Relaxed surfaces of TbAs4La2Au2 (C2/m)

Miller indices refer to the conventional cell with roughly a = 7.5 Å, b = 4.3 Å, c = 14.0 Å, beta = 107.8°. A slab's termination, or an adsorbate's site, needn't be the most stable one. Unless it was free, the lattice is the bulk crystal's, which may come from another functional.

A (001) slab (4 As, 2 Au, 2 La and 1 Tb atoms), relaxed in RPBE:
9
Lattice="4.3762 0 0 2.1881 3.8044 0 0 0 27.234" pbc="T T F"
Au 2.188 1.275 7.93
As 4.376 0.003 8.228
La 4.376 2.539 10.152
As 2.188 1.269 11.979
Tb 0 0 13.617
As 4.376 2.535 15.255
La 2.188 1.266 17.082
As 2.188 3.801 19.006
Au 4.376 2.53 19.304

A (001) slab with O added as an adsorbate (12 As, 6 Au, 6 La, 1 O and 3 Tb atoms), relaxed in RPBE with the first 18 atoms held:
28
Lattice="6.5643 3.8044 0 -6.5643 3.8044 0 0 0 27.234" pbc="T T F"
Au -2.188 1.275 6.68
Au 2.188 1.275 6.68
Au 0 5.079 6.68
As 0 0.003 6.978
As -2.188 3.808 6.978
As 2.188 3.808 6.978
La -4.376 2.539 8.902
La 0 2.539 8.902
La 4.376 2.539 8.902
As -2.188 1.269 10.729
As 2.188 1.269 10.729
As 0 5.074 10.729
Tb 0 0 12.367
Tb -2.188 3.804 12.367
Tb 2.188 3.804 12.367
As 0 2.535 14.005
As -2.188 6.34 14.005
As 2.188 6.34 14.005
La -2.188 1.392 15.867
La -4.27 5.011 15.865
La -0.106 5.011 15.865
O -2.188 3.803 16.397
As -6.564 3.804 17.816
As 2.187 3.804 17.816
Au 0.044 2.506 18.221
Au 4.376 2.584 18.219
Au 2.144 6.31 18.221
As -2.188 3.806 18.342

A (001) slab with OH added as an adsorbate (12 As, 6 Au, 1 H, 6 La, 1 O and 3 Tb atoms), relaxed in RPBE with the first 18 atoms held:
29
Lattice="6.5643 3.8044 0 -6.5643 3.8044 0 0 0 27.234" pbc="T T F"
Au -2.188 1.275 6.68
Au 2.188 1.275 6.68
Au 0 5.079 6.68
As 0 0.003 6.978
As -2.188 3.808 6.978
As 2.188 3.808 6.978
La -4.376 2.539 8.902
La 0 2.539 8.902
La 4.376 2.539 8.902
As -2.188 1.269 10.729
As 2.188 1.269 10.729
As 0 5.074 10.729
Tb 0 0 12.367
Tb -2.188 3.804 12.367
Tb 2.188 3.804 12.367
As 0 2.535 14.005
As -2.188 6.34 14.005
As 2.188 6.34 14.005
La 2.138 1.295 15.802
La 4.377 5.008 15.797
La 0.053 5.1 15.798
As 2.186 3.805 17.661
As 6.561 3.803 17.661
Au -4.321 2.568 17.933
Au -2.194 6.268 17.933
Au -0.054 2.561 17.95
As -2.182 3.801 18.501
O -2.125 3.769 20.346
H -2.91 4.242 20.675

A (001) slab (12 As, 6 Au, 6 La and 3 Tb atoms), relaxed in RPBE with the first 18 atoms held:
27
Lattice="6.5643 3.8044 0 -6.5643 3.8044 0 0 0 27.234" pbc="T T F"
Au -2.188 1.275 6.68
Au 2.188 1.275 6.68
Au 0 5.079 6.68
As 0 0.003 6.978
As -2.188 3.808 6.978
As 2.188 3.808 6.978
La -4.376 2.539 8.902
La 0 2.539 8.902
La 4.376 2.539 8.902
As -2.188 1.269 10.729
As 2.188 1.269 10.729
As 0 5.074 10.729
Tb 0 0 12.367
Tb -2.188 3.804 12.367
Tb 2.188 3.804 12.367
As 0 2.535 14.005
As -2.188 6.34 14.005
As 2.188 6.34 14.005
La -4.375 5.07 15.835
La -0.002 5.07 15.836
La 4.376 5.072 15.836
As -2.188 3.802 17.775
As 2.188 3.802 17.768
As 0 7.607 17.768
Au 0.001 2.53 18.056
Au -2.188 6.336 18.056
Au 2.187 6.334 18.056
